Relaxed structures from a DFT study of interstitial H in amorphous Ga2O3

They can include metastable forms and reference structures, such as a clean host or a free molecule. Learned potentials proposed many of the starting structures, and made any amorphous part.

A periodic cell (Ga72HO108, charge +1), relaxed in HSE06:
181
Lattice="12.9124 0 0 0 12.9124 0 0 0 12.9124" pbc="T T T"
Ga 4.484 5.109 -0.001
O 4.136 6.949 0.221
O 4.336 3.211 0.372
Ga 7.737 1.993 0.657
Ga 0.316 3.279 0.666
O 0.431 8.813 0.803
O 0.944 1.615 0.934
O 11.349 3.37 0.868
Ga 8.225 11.885 0.928
O 7.423 10.265 0.978
O 9.248 5.184 1.068
O 7.084 0.343 1.219
Ga 0.936 10.509 1.275
Ga 7.436 5.102 1.365
O 11.491 6.22 1.383
Ga 0.446 6.356 1.368
O 2.737 10.94 1.389
Ga 10.816 0.456 1.51
O 0.234 12.192 1.604
O 9.318 1.583 1.74
O 6.912 3.351 1.703
O 1.058 4.577 1.73
Ga 4.142 9.806 1.714
Ga 3.709 12.544 1.717
O 9.914 11.733 1.757
O 4.483 5.136 1.93
Ga 5.055 3.236 2.092
Ga 4.755 7.058 2.139
Ga 10.674 4.554 2.175
O 5.628 8.774 2.158
O 4.884 1.29 2.293
O 3.183 8.265 2.311
O 6.882 6.463 2.424
O 5.071 11.441 2.418
Ga 0.795 0.789 2.672
Ga 6.344 0.139 2.92
O 11.762 1.069 2.925
Ga 6.803 9.992 2.931
O 2.617 0.378 2.958
O 0.581 7 3.104
O 0.876 9.984 3.252
O 7.657 11.689 3.285
Ga 1.769 8.385 3.405
Ga 9.414 11.057 3.436
Ga 8.974 1.96 3.539
O 9.528 3.714 3.477
Ga 0.803 4.236 3.538
H 11.846 9.068 3.492
O 8.62 9.386 3.495
O 11.943 4.831 3.626
O 1.116 2.466 3.778
O 4.242 3.254 3.791
O 7.248 1.534 3.928
Ga 3.834 1.397 3.976
O 4.723 6.622 4.042
Ga 11.788 6.698 4.018
O 11.274 8.476 3.997
Ga 6.553 6.452 4.211
Ga 3.87 4.992 4.311
O 9.844 6.467 4.408
O 0.572 12.798 4.49
O 5.293 0.16 4.606
Ga 11.583 0.268 4.598
O 2.029 5.182 4.57
O 10.807 11.362 4.593
Ga 9.222 8.193 4.739
O 5.9 10.089 4.743
Ga 1.279 11.115 4.651
Ga 9.058 4.848 4.817
O 7.216 4.853 4.824
O 9.823 0.937 4.874
O 3.051 10.613 5.041
O 2.12 8.04 5.225
Ga 4.701 11.431 5.201
O 7.385 7.68 5.309
Ga 1.214 1.642 5.452
O 2.974 1.037 5.573
Ga 6.623 1.239 5.673
Ga 1.413 6.478 5.845
O 12.289 1.56 5.854
O 12.457 6.422 5.856
O 4.719 4.942 6.008
Ga 6.325 8.956 6.136
O 0.209 10.557 6.063
Ga 11.237 10.388 6.213
O 7.799 2.71 6.275
Ga 6.286 3.945 6.253
O 9.952 8.924 6.291
O 9.931 4.487 6.411
O 5.307 2.289 6.494
Ga 2.946 9.216 6.466
Ga 9.435 0.439 6.609
O 7.669 12.891 6.598
O 1.791 2.786 6.835
O 4.634 8.56 6.918
Ga 11.384 5.458 7.003
O 5.061 11.862 7.017
O 10.789 12.128 7.128
Ga 3.536 1.974 7.17
O 2.13 5.632 7.301
O 7.409 9.906 7.275
Ga 11.817 2.36 7.377
Ga 8.698 3.631 7.559
O 7.225 4.885 7.617
Ga 3.926 5.306 7.588
O 2.501 10.656 7.63
Ga 6.776 11.593 7.603
O 9.996 1.878 7.732
O 12.371 4.084 7.684
O 1.608 8.356 7.795
Ga 0.703 10.057 7.824
O 11.813 9.477 7.885
Ga 1.347 4.097 8.046
Ga 10.474 8.279 7.99
O 3.22 0.602 8.388
O 3.757 3.631 8.363
O 10.584 6.418 8.383
Ga 3.833 11.56 8.512
O 12.542 1.373 8.731
O 4.834 6.329 8.74
Ga 11.792 12.578 8.653
Ga 4.9 8.484 8.836
Ga 6.646 6.028 8.932
O 6.697 7.99 8.895
O 0.184 11.389 9.15
Ga 7.753 9.55 9.223
O 5.076 10.294 9.187
O 7.666 11.564 9.192
O 9.239 3.762 9.306
O 9.45 8.711 9.389
Ga 1.805 7.74 9.513
Ga 9.812 1.795 9.681
O 1.433 3.421 9.698
Ga 9.696 5.501 9.839
O 1.143 6.105 9.754
O 10.448 -0.001 9.872
O 8 1.38 9.933
Ga 2.618 0.757 10.131
Ga 4.244 3.657 10.135
O 6.062 4.005 10.133
O 7.982 6.077 10.221
O 3.521 8.163 10.171
O 3.237 11.918 10.33
Ga 0.074 2.407 10.439
O 0.719 8.873 10.59
Ga 7.508 12.59 10.717
O 3.897 1.948 10.762
O 11.127 2.527 10.788
Ga 7.267 2.871 10.849
Ga 0.029 10.568 10.799
O 1.025 0.928 11.075
O 8.194 9.88 11.106
Ga 1.523 5.04 11.159
O 3.421 4.851 11.324
Ga 9.827 8.953 11.255
O 11.093 10.486 11.275
O 10.47 5.25 11.475
O 6.149 8.209 11.613
O 6.155 11.642 11.589
Ga 10.47 12.179 11.557
Ga 4.317 11.507 11.712
Ga 7.327 6.819 11.814
O 11.225 7.831 11.837
Ga 4.3 8.171 11.835
O 0.383 3.749 11.856
O 6.461 1.699 12.055
Ga 0.11 8.023 12.117
O 8.763 12.466 12.113
O 8.64 2.974 12.177
Ga 10.403 3.538 12.183
Ga 6.725 9.9 12.241
O 0.836 11.292 12.225
Ga 4.67 1.663 12.414
O 8.84 7.61 12.45
O 0.988 6.434 12.518
O 4.479 9.878 12.615
O 11.457 0.347 12.686
O 6.467 5.44 12.691
Ga 0.461 0.119 12.76
O 3.901 0.054 12.834
Ga 10.276 6.526 12.906

A periodic cell (Ga72HO108, charge -1), relaxed in r2SCAN:
181
Lattice="12.9124 0 0 0 12.9124 0 0 0 12.9124" pbc="T T T"
Ga 10.259 6.526 0.016
O 4.15 6.898 0.23
O 4.475 3.148 0.306
Ga 7.783 1.934 0.639
Ga 0.321 3.293 0.685
O 0.441 8.782 0.759
O 0.933 1.61 0.94
O 11.36 3.355 0.937
O 7.414 10.243 0.931
Ga 8.223 11.869 0.939
O 9.245 5.179 1.12
O 7.028 0.328 1.167
Ga 0.914 10.497 1.266
O 2.722 10.953 1.307
Ga 7.444 5.065 1.387
O 11.499 6.24 1.362
Ga 0.443 6.432 1.353
Ga 10.88 0.349 1.538
O 0.19 12.192 1.58
O 9.336 1.484 1.72
O 6.939 3.293 1.682
O 1.075 4.629 1.702
Ga 4.119 9.804 1.691
O 9.94 11.646 1.684
Ga 3.687 12.545 1.684
O 4.46 5.066 1.934
Ga 5.079 3.181 2.08
Ga 4.759 7.041 2.126
O 5.611 8.772 2.142
Ga 10.682 4.597 2.226
O 4.843 1.254 2.28
O 3.163 8.25 2.274
O 6.833 6.446 2.396
O 5.051 11.442 2.394
Ga 0.752 0.796 2.701
Ga 6.334 0.103 2.9
Ga 6.848 9.942 2.885
O 2.581 0.304 2.98
O 11.745 1.011 2.991
O 0.553 7.041 3.107
O 0.982 10.058 3.193
O 7.7 11.669 3.187
Ga 1.756 8.413 3.398
O 8.632 9.316 3.385
Ga 9.472 10.974 3.387
Ga 9.005 1.917 3.512
O 9.547 3.668 3.488
Ga 0.809 4.281 3.517
O 11.959 4.862 3.63
O 1.175 2.504 3.723
O 4.3 3.214 3.8
O 7.25 1.517 3.886
Ga 3.808 1.373 3.974
O 4.732 6.624 4.02
Ga 11.791 6.745 4.114
O 9.782 6.409 4.205
Ga 6.573 6.453 4.206
Ga 3.907 4.971 4.261
O 11.25 8.495 4.309
O 2.08 5.189 4.527
O 10.887 11.312 4.481
O 5.297 0.159 4.6
Ga 1.376 11.196 4.591
O 0.582 12.855 4.572
Ga 9.281 8.177 4.712
O 5.97 10.103 4.723
Ga 11.57 0.208 4.753
O 7.227 4.837 4.796
Ga 9.088 4.819 4.836
O 9.796 0.915 4.862
O 3.119 10.62 5
O 2.17 8.045 5.193
Ga 4.757 11.419 5.204
O 7.389 7.669 5.312
Ga 1.197 1.753 5.45
O 2.952 1.097 5.58
Ga 6.629 1.269 5.644
Ga 11.436 9.827 5.645
O 12.264 1.773 5.762
Ga 1.47 6.475 5.823
O 12.559 6.315 5.851
O 0.3 10.475 5.905
O 4.741 4.951 5.982
Ga 6.366 8.97 6.133
Ga 6.304 3.955 6.243
O 9.655 9.242 6.209
O 7.814 2.723 6.268
Ga 2.955 9.236 6.443
O 5.313 2.297 6.492
O 9.933 4.495 6.459
O 7.658 0.024 6.613
Ga 9.422 0.527 6.62
H 10.292 6.997 6.584
O 1.783 2.885 6.85
O 4.651 8.587 6.902
O 10.942 12.444 6.941
O 5.029 11.874 7.034
Ga 11.293 5.655 7.117
Ga 3.519 2.029 7.176
Ga 11.814 2.479 7.34
O 2.189 5.66 7.294
O 7.314 9.979 7.329
O 11.881 9.138 7.48
Ga 8.706 3.637 7.6
O 7.225 4.896 7.626
Ga 3.964 5.298 7.575
O 2.432 10.686 7.569
Ga 6.75 11.687 7.648
O 9.985 2.006 7.746
O 12.33 4.194 7.742
Ga 10.327 8.222 7.735
Ga 0.623 9.981 7.696
O 1.67 8.335 7.759
Ga 1.28 4.213 8.083
O 3.171 0.622 8.362
O 3.834 3.628 8.361
Ga 3.759 11.55 8.494
Ga 11.816 12.636 8.535
O 12.554 1.447 8.691
O 4.855 6.339 8.733
O 10.685 6.338 8.75
Ga 4.886 8.473 8.828
Ga 6.677 6.071 8.932
O 6.705 8.015 8.882
O 0.056 11.284 9.025
O 9.501 8.818 9.241
Ga 7.775 9.595 9.184
O 4.935 10.273 9.257
O 7.561 11.633 9.269
O 9.055 3.72 9.442
Ga 1.793 7.706 9.468
Ga 9.843 1.775 9.669
O 1.479 3.407 9.693
O 1.164 6.04 9.699
O 8.038 1.369 9.846
O 10.495 12.901 9.821
Ga 9.693 5.437 9.956
Ga 2.589 0.784 10.108
Ga 4.261 3.648 10.142
O 6.067 4.009 10.185
O 3.494 8.091 10.175
O 7.972 6.096 10.256
O 3.152 11.925 10.312
Ga 0.07 2.424 10.405
O 0.694 8.858 10.523
O 3.9 1.933 10.737
Ga 7.373 2.896 10.742
Ga 0.002 10.566 10.731
O 11.128 2.535 10.791
Ga 7.381 12.723 10.796
O 0.992 0.926 11.052
Ga 9.849 8.917 11.139
O 8.205 9.827 11.059
Ga 1.528 5.027 11.163
O 11.075 10.468 11.24
O 3.425 4.834 11.338
Ga 10.435 12.166 11.512
O 10.447 5.184 11.593
O 6.126 8.189 11.611
O 6.098 11.592 11.601
Ga 4.254 11.438 11.665
Ga 7.317 6.812 11.846
O 11.21 7.797 11.786
Ga 4.271 8.125 11.834
O 6.529 1.526 11.856
O 0.38 3.739 11.858
Ga 0.092 8.016 12.058
O 8.734 12.463 12.099
O 8.643 2.925 12.194
Ga 6.737 9.884 12.188
O 0.795 11.284 12.178
Ga 4.752 1.586 12.338
Ga 10.419 3.472 12.255
O 0.994 6.439 12.476
O 8.835 7.609 12.459
O 4.4 9.827 12.596
Ga 0.435 0.119 12.733
O 11.43 0.339 12.659
O 6.479 5.41 12.71
O 3.894 0.033 12.79
Ga 4.516 5.062 12.907

A periodic cell (Ga72HO108, charge -1), relaxed in HSE06:
181
Lattice="12.9124 0 0 0 12.9124 0 0 0 12.9124" pbc="T T T"
Ga 10.257 6.525 0.005
O 4.655 3.117 0.231
O 4.183 6.891 0.188
Ga 0.278 3.297 0.687
O 0.405 8.825 0.759
O 0.882 1.612 0.94
Ga 7.923 2.02 0.855
O 11.321 3.379 0.924
O 7.438 10.263 0.941
Ga 8.224 11.907 0.958
O 7.065 0.427 1.127
O 9.23 5.191 1.133
Ga 0.89 10.513 1.288
Ga 7.43 5.129 1.385
O 11.481 6.237 1.361
Ga 0.421 6.395 1.372
O 2.69 10.974 1.449
Ga 10.966 0.262 1.577
O 0.134 12.201 1.597
O 1.035 4.603 1.732
Ga 4.061 9.771 1.658
O 9.948 11.623 1.684
Ga 3.706 12.543 1.697
O 9.419 1.457 1.824
O 6.98 3.361 1.761
O 4.498 5.046 1.833
Ga 5.096 3.21 2.051
Ga 4.744 7.021 2.089
O 5.564 8.793 2.139
Ga 10.665 4.61 2.234
O 4.878 1.292 2.28
O 3.134 8.206 2.255
O 6.806 6.492 2.397
O 5.097 11.472 2.365
Ga 0.761 0.814 2.71
Ga 6.348 0.142 2.878
O 2.603 0.402 2.932
Ga 6.803 9.989 2.852
O 11.761 1.004 3.031
O 0.532 7.03 3.11
O 7.715 11.707 3.121
O 0.949 10.025 3.21
Ga 1.743 8.39 3.392
O 8.588 9.343 3.402
Ga 9.466 10.964 3.377
O 9.552 3.677 3.516
Ga 0.782 4.284 3.549
Ga 9.075 1.91 3.604
O 11.939 4.879 3.641
O 1.147 2.512 3.753
O 4.279 3.252 3.771
O 7.303 1.506 3.901
Ga 3.834 1.409 3.96
O 4.7 6.568 3.982
Ga 11.776 6.758 4.125
O 9.764 6.426 4.211
Ga 6.538 6.465 4.202
Ga 3.868 4.957 4.342
O 11.231 8.505 4.297
O 10.87 11.315 4.487
O 0.621 12.831 4.548
O 5.315 0.187 4.582
O 2.045 5.193 4.569
Ga 1.372 11.161 4.59
Ga 9.259 8.191 4.701
O 5.972 10.153 4.703
Ga 11.601 0.181 4.767
Ga 9.07 4.841 4.841
O 7.213 4.867 4.807
O 9.84 0.907 4.932
O 3.126 10.629 4.984
O 2.16 8.047 5.198
Ga 4.751 11.457 5.187
O 7.354 7.685 5.3
Ga 1.226 1.717 5.448
O 2.985 1.093 5.564
Ga 6.651 1.277 5.647
Ga 11.428 9.825 5.638
O 12.312 1.687 5.805
O 12.54 6.343 5.867
Ga 1.451 6.497 5.866
O 0.284 10.484 5.906
O 4.729 4.955 6.021
Ga 6.368 9.017 6.101
O 9.656 9.237 6.198
O 7.809 2.745 6.267
Ga 6.307 3.97 6.251
Ga 2.961 9.25 6.428
O 5.322 2.308 6.479
O 9.922 4.507 6.453
O 7.657 0.038 6.643
H 10.241 6.98 6.592
Ga 9.437 0.472 6.668
O 1.818 2.853 6.839
O 4.661 8.618 6.876
O 5.021 11.912 7.009
O 10.945 12.393 6.992
Ga 11.292 5.636 7.119
Ga 3.544 2.012 7.173
Ga 11.809 2.446 7.336
O 2.178 5.646 7.32
O 7.324 10.008 7.302
O 11.892 9.126 7.458
O 2.423 10.7 7.536
Ga 8.716 3.633 7.598
O 7.233 4.903 7.627
Ga 3.956 5.29 7.624
O 9.997 1.983 7.735
O 12.344 4.164 7.665
Ga 10.344 8.211 7.709
Ga 0.621 9.983 7.688
Ga 6.72 11.691 7.654
O 1.685 8.352 7.766
Ga 1.278 4.164 8.037
O 3.17 0.62 8.369
O 3.829 3.613 8.381
Ga 3.738 11.575 8.465
Ga 11.835 12.625 8.566
O 12.541 1.454 8.712
O 4.895 6.365 8.701
Ga 6.719 6.164 8.849
O 10.721 6.319 8.752
Ga 4.895 8.523 8.798
O 6.713 8.077 8.878
O 0.079 11.272 9.038
O 9.527 8.809 9.211
Ga 7.823 9.625 9.154
O 4.931 10.319 9.187
O 7.537 11.621 9.271
O 9.12 3.724 9.403
Ga 1.819 7.749 9.485
Ga 9.875 1.78 9.663
O 1.42 3.468 9.686
O 8.108 1.344 9.836
O 1.168 6.117 9.762
O 10.527 12.902 9.844
Ga 9.687 5.429 9.931
Ga 2.549 0.742 10.111
O 3.542 8.108 10.14
Ga 4.244 3.602 10.166
O 7.967 6.118 10.204
O 6.044 3.905 10.254
O 3.152 11.91 10.306
Ga 0.06 2.448 10.422
O 0.739 8.884 10.567
O 3.737 1.951 10.798
O 11.12 2.538 10.825
Ga 7.297 2.737 10.767
Ga 0.042 10.581 10.758
Ga 7.334 12.687 10.809
O 0.949 0.922 11.038
O 8.284 9.819 11.026
Ga 9.914 8.91 11.101
Ga 1.531 5.045 11.166
O 11.114 10.467 11.238
O 3.425 4.821 11.336
Ga 10.417 12.147 11.516
O 6.377 1.284 11.573
O 10.371 5.169 11.598
O 6.145 8.23 11.64
O 6.083 11.456 11.604
Ga 4.244 11.388 11.661
Ga 7.335 6.831 11.8
O 11.235 7.771 11.768
Ga 4.282 8.137 11.818
O 0.399 3.747 11.871
Ga 0.112 8.016 12.076
O 8.713 12.401 12.091
O 8.575 2.845 12.235
Ga 6.867 9.862 12.183
O 0.822 11.316 12.203
Ga 4.725 1.523 12.298
Ga 10.354 3.464 12.255
O 8.849 7.614 12.432
O 0.994 6.442 12.521
O 4.174 9.796 12.599
Ga 0.409 0.135 12.726
O 11.409 0.314 12.671
O 6.519 5.443 12.685
Ga 4.573 5.055 12.845
O 3.89 12.892 12.799

A periodic cell (Ga72HO108, charge -1), relaxed in r2SCAN:
181
Lattice="12.9124 0 0 0 12.9124 0 0 0 12.9124" pbc="T T T"
O 4.091 6.81 0.211
O 4.518 3.046 0.26
Ga 7.805 1.86 0.639
Ga 0.333 3.286 0.635
O 11.384 3.385 0.862
O 0.431 8.76 0.851
Ga 8.244 11.812 0.946
O 0.944 1.61 0.953
O 9.294 5.086 0.979
Ga 7.465 5.006 1.13
O 7.452 10.189 1.057
O 7.072 0.268 1.246
O 11.504 6.229 1.333
Ga 0.927 10.483 1.312
Ga 0.448 6.447 1.377
O 2.717 10.893 1.472
Ga 10.897 0.332 1.566
O 6.962 3.262 1.607
O 0.207 12.18 1.609
O 9.369 1.478 1.703
O 1.102 4.634 1.657
Ga 4.142 9.757 1.686
Ga 3.721 12.474 1.679
O 4.568 4.984 1.806
O 9.923 11.649 1.777
Ga 5.093 3.133 2.042
Ga 4.694 6.973 2.049
Ga 10.711 4.593 2.196
O 6.88 6.383 2.16
O 5.597 8.71 2.225
O 4.844 1.193 2.319
O 3.138 8.191 2.264
O 5.088 11.38 2.452
Ga 0.774 0.79 2.705
Ga 6.336 0.026 2.951
O 2.585 0.179 3.031
O 11.774 0.989 3.018
O 0.563 7.046 3.139
Ga 6.822 9.871 3.051
O 0.958 10.047 3.267
O 9.617 3.615 3.446
Ga 1.791 8.417 3.445
O 7.66 11.603 3.374
Ga 8.996 1.894 3.481
Ga 0.874 4.231 3.469
O 8.683 9.304 3.523
Ga 9.437 10.993 3.467
O 12.038 4.795 3.601
O 1.252 2.467 3.693
O 4.296 3.18 3.779
O 7.244 1.505 3.878
Ga 6.561 6.201 3.911
O 4.741 6.464 3.916
Ga 3.831 1.302 3.975
O 9.913 6.277 3.96
Ga 11.846 6.66 4.083
O 11.259 8.453 4.327
Ga 3.886 4.88 4.372
O 2.065 5.175 4.544
Ga 1.548 11.294 4.522
O 10.906 11.273 4.53
Ga 9.389 7.991 4.607
O 0.591 12.864 4.633
O 5.334 0.078 4.674
O 7.286 4.718 4.699
Ga 11.592 0.233 4.809
O 9.798 0.88 4.818
Ga 9.16 4.773 4.773
O 7.467 7.448 4.935
O 6.04 9.897 4.937
O 3.197 10.624 5.049
O 2.198 8.033 5.243
Ga 4.888 11.297 5.326
Ga 1.232 1.768 5.444
Ga 11.751 9.843 5.404
O 2.978 1.087 5.576
Ga 6.639 1.264 5.64
O 12.294 1.85 5.745
H 7.636 7.034 5.812
O 12.537 6.36 5.878
Ga 1.489 6.457 5.856
O 0.512 10.428 5.859
O 4.77 4.952 6.02
Ga 6.355 3.961 6.233
O 7.892 2.692 6.258
O 9.998 4.558 6.418
O 9.502 7.649 6.412
O 5.35 2.327 6.492
Ga 6.415 8.746 6.479
Ga 2.869 9.314 6.499
O 7.681 0.052 6.629
Ga 9.415 0.653 6.603
O 1.858 2.966 6.764
O 10.947 12.534 6.892
Ga 3.552 2.091 7.124
Ga 11.431 5.53 7.115
O 4.522 8.831 7.153
O 11.648 9.371 7.247
O 5.059 11.805 7.159
O 2.263 5.722 7.325
Ga 11.896 2.459 7.378
O 7.542 10.023 7.364
O 7.271 4.948 7.518
Ga 8.715 3.713 7.574
Ga 4.083 5.449 7.64
Ga 6.825 11.689 7.643
O 10.039 2.06 7.738
Ga 0.538 10.028 7.711
O 2.349 10.725 7.654
O 12.46 4.159 7.825
O 1.449 8.354 7.809
Ga 10.345 8.229 7.871
Ga 1.489 4.174 8.179
Ga 6.865 6.767 8.215
O 3.155 0.722 8.31
O 3.753 3.763 8.377
Ga 3.626 11.71 8.543
Ga 11.743 12.623 8.537
O 10.764 6.45 8.576
O 12.546 1.382 8.709
O 5.022 6.543 8.681
Ga 4.757 8.659 9.022
O 12.849 11.236 9.044
O 6.569 8.458 9.326
O 9.572 8.938 9.343
Ga 7.856 9.782 9.325
O 7.487 11.686 9.342
O 9.159 3.795 9.369
Ga 1.724 7.645 9.47
O 1.567 3.025 9.616
O 4.614 10.443 9.613
Ga 9.835 1.826 9.657
O 1.256 5.886 9.695
O 10.443 -0.001 9.823
Ga 9.641 5.548 9.816
O 7.979 6.341 9.829
O 8.059 1.375 9.856
Ga 2.458 1.014 10.032
Ga 4.29 3.613 10.13
O 6.066 3.876 10.156
O 3.403 8.023 10.243
O 2.976 12.136 10.321
Ga 0.022 2.411 10.434
O 0.64 8.824 10.53
O 3.921 1.912 10.715
O 11.107 2.543 10.822
Ga 7.312 2.81 10.778
Ga 0.017 10.577 10.772
Ga 7.341 12.729 10.899
O 0.892 0.913 11.102
Ga 9.866 8.945 11.241
O 8.298 9.947 11.221
O 3.453 4.806 11.328
Ga 1.604 5.123 11.312
O 11.107 10.498 11.315
O 10.429 5.231 11.446
Ga 4.236 11.312 11.411
Ga 7.275 6.808 11.491
Ga 10.431 12.193 11.522
O 6.101 11.522 11.702
O 0.454 3.774 11.807
O 6.524 1.397 11.874
O 11.23 7.83 11.864
Ga 4.234 8.109 11.895
O 6.105 8.177 11.863
Ga 0.098 8.077 12.125
O 8.608 2.906 12.182
Ga 10.351 3.551 12.226
O 0.829 11.228 12.238
O 8.749 12.516 12.162
Ga 4.709 1.462 12.311
O 8.81 7.506 12.269
Ga 6.783 9.849 12.297
O 6.528 5.362 12.453
O 1.026 6.498 12.501
O 4.236 9.81 12.601
O 11.446 0.306 12.697
Ga 0.453 0.091 12.75
Ga 4.612 4.99 12.825
O 3.9 12.823 12.789
Ga 10.251 6.496 12.862

A periodic cell (Ga72HO108, charge -1), relaxed in HSE06:
181
Lattice="12.9124 0 0 0 12.9124 0 0 0 12.9124" pbc="T T T"
O 4.538 3.047 0.247
O 4.104 6.819 0.209
Ga 0.314 3.29 0.623
Ga 7.826 1.873 0.67
O 11.367 3.409 0.843
O 0.91 1.617 0.944
O 0.425 8.792 0.852
O 9.277 5.113 0.987
Ga 8.251 11.809 0.955
Ga 7.451 5.022 1.12
O 7.465 10.189 1.056
O 7.102 0.277 1.254
O 11.491 6.23 1.326
Ga 0.94 10.496 1.317
Ga 0.43 6.414 1.385
O 2.725 10.905 1.496
Ga 10.905 0.323 1.567
O 6.966 3.277 1.604
O 0.216 12.184 1.604
O 9.387 1.48 1.72
O 1.083 4.617 1.662
Ga 4.144 9.763 1.691
Ga 3.738 12.482 1.674
O 4.565 4.981 1.789
O 9.928 11.649 1.784
Ga 5.097 3.139 2.029
Ga 4.706 6.975 2.044
Ga 10.696 4.602 2.188
O 6.848 6.38 2.159
O 5.598 8.724 2.235
O 4.885 1.204 2.321
O 3.152 8.195 2.275
O 5.097 11.392 2.446
Ga 0.784 0.791 2.693
Ga 6.35 0.025 2.952
O 2.606 0.254 2.979
O 11.782 0.97 3.018
O 0.557 7.045 3.13
Ga 6.828 9.87 3.063
O 0.972 10.036 3.273
O 9.618 3.62 3.449
Ga 1.794 8.405 3.44
O 7.668 11.595 3.368
Ga 9.019 1.891 3.499
Ga 0.859 4.226 3.473
O 8.689 9.306 3.52
Ga 9.444 10.986 3.464
O 12.031 4.806 3.587
O 1.22 2.467 3.702
O 4.284 3.186 3.759
O 7.271 1.49 3.888
Ga 6.551 6.199 3.913
O 4.734 6.446 3.906
Ga 3.853 1.309 3.962
O 9.917 6.282 3.968
Ga 11.844 6.664 4.085
O 11.258 8.451 4.343
Ga 3.876 4.873 4.369
O 2.056 5.171 4.539
Ga 1.534 11.258 4.548
O 10.899 11.268 4.545
Ga 9.385 7.992 4.604
O 0.615 12.842 4.606
O 5.348 0.075 4.675
O 7.282 4.722 4.698
Ga 11.609 0.219 4.795
O 9.822 0.883 4.834
Ga 9.153 4.781 4.767
O 7.472 7.445 4.903
O 6.044 9.907 4.949
O 3.197 10.627 5.063
O 2.184 8.031 5.251
Ga 4.888 11.303 5.337
Ga 1.248 1.743 5.431
Ga 11.733 9.837 5.428
O 2.994 1.079 5.558
Ga 6.653 1.264 5.641
O 12.32 1.789 5.768
H 7.616 7.071 5.797
Ga 1.484 6.449 5.853
O 12.534 6.35 5.876
O 0.493 10.422 5.874
O 4.758 4.941 6.015
Ga 6.35 3.962 6.229
O 7.88 2.703 6.26
O 9.988 4.568 6.41
O 9.47 7.707 6.411
O 5.352 2.324 6.478
Ga 6.414 8.761 6.496
Ga 2.867 9.312 6.51
O 7.689 0.062 6.644
Ga 9.433 0.623 6.609
O 1.876 2.94 6.749
O 10.943 12.503 6.918
Ga 3.563 2.07 7.115
Ga 11.435 5.509 7.111
O 4.519 8.848 7.162
O 5.063 11.814 7.166
O 2.247 5.7 7.321
O 11.655 9.355 7.26
Ga 11.893 2.43 7.378
O 7.53 10.041 7.38
O 7.26 4.949 7.513
Ga 8.709 3.721 7.561
Ga 4.07 5.438 7.634
O 2.344 10.737 7.647
O 10.041 2.043 7.73
Ga 0.54 10.027 7.721
Ga 6.824 11.705 7.656
O 12.467 4.134 7.788
O 1.468 8.371 7.832
Ga 10.341 8.224 7.87
Ga 1.492 4.139 8.145
Ga 6.848 6.768 8.195
O 3.158 0.72 8.314
O 3.755 3.756 8.375
Ga 3.624 11.706 8.544
O 10.752 6.439 8.553
Ga 11.741 12.613 8.554
O 12.538 1.373 8.719
O 5.01 6.542 8.657
Ga 4.759 8.666 9.024
O 12.848 11.227 9.054
O 9.184 3.8 9.337
O 6.566 8.457 9.324
O 9.569 8.93 9.341
Ga 7.854 9.78 9.323
O 7.478 11.689 9.354
Ga 1.732 7.666 9.495
Ga 9.837 1.829 9.648
O 1.553 3.039 9.603
O 4.605 10.443 9.614
O 1.253 5.923 9.716
O 10.447 0.004 9.835
Ga 9.628 5.55 9.801
O 7.968 6.34 9.815
O 8.07 1.376 9.871
Ga 2.462 1.005 10.036
Ga 4.278 3.616 10.131
O 6.056 3.851 10.18
O 3.419 8.027 10.249
O 2.994 12.14 10.323
Ga 0.024 2.417 10.431
O 0.649 8.83 10.561
O 3.903 1.921 10.721
O 11.106 2.55 10.813
Ga 7.293 2.779 10.797
Ga 0.019 10.574 10.783
Ga 7.342 12.717 10.914
O 0.9 0.928 11.102
Ga 9.873 8.944 11.231
O 8.307 9.943 11.21
O 3.444 4.804 11.333
Ga 1.598 5.139 11.312
O 11.109 10.499 11.311
O 10.398 5.235 11.438
Ga 4.242 11.305 11.414
Ga 7.271 6.821 11.474
Ga 10.429 12.188 11.524
O 6.104 11.502 11.705
O 0.457 3.782 11.801
O 6.517 1.369 11.866
O 11.228 7.834 11.872
Ga 4.241 8.121 11.902
O 6.108 8.192 11.86
Ga 0.093 8.08 12.148
O 8.601 2.901 12.191
Ga 10.341 3.554 12.207
O 8.81 7.51 12.248
O 0.83 11.248 12.231
O 8.752 12.495 12.166
Ga 4.708 1.464 12.303
Ga 6.81 9.847 12.297
O 6.525 5.384 12.445
O 1.016 6.5 12.524
O 4.207 9.812 12.607
Ga 0.447 0.097 12.745
O 11.442 0.295 12.7
Ga 4.612 4.997 12.818
O 3.916 12.824 12.787
Ga 10.24 6.5 12.855
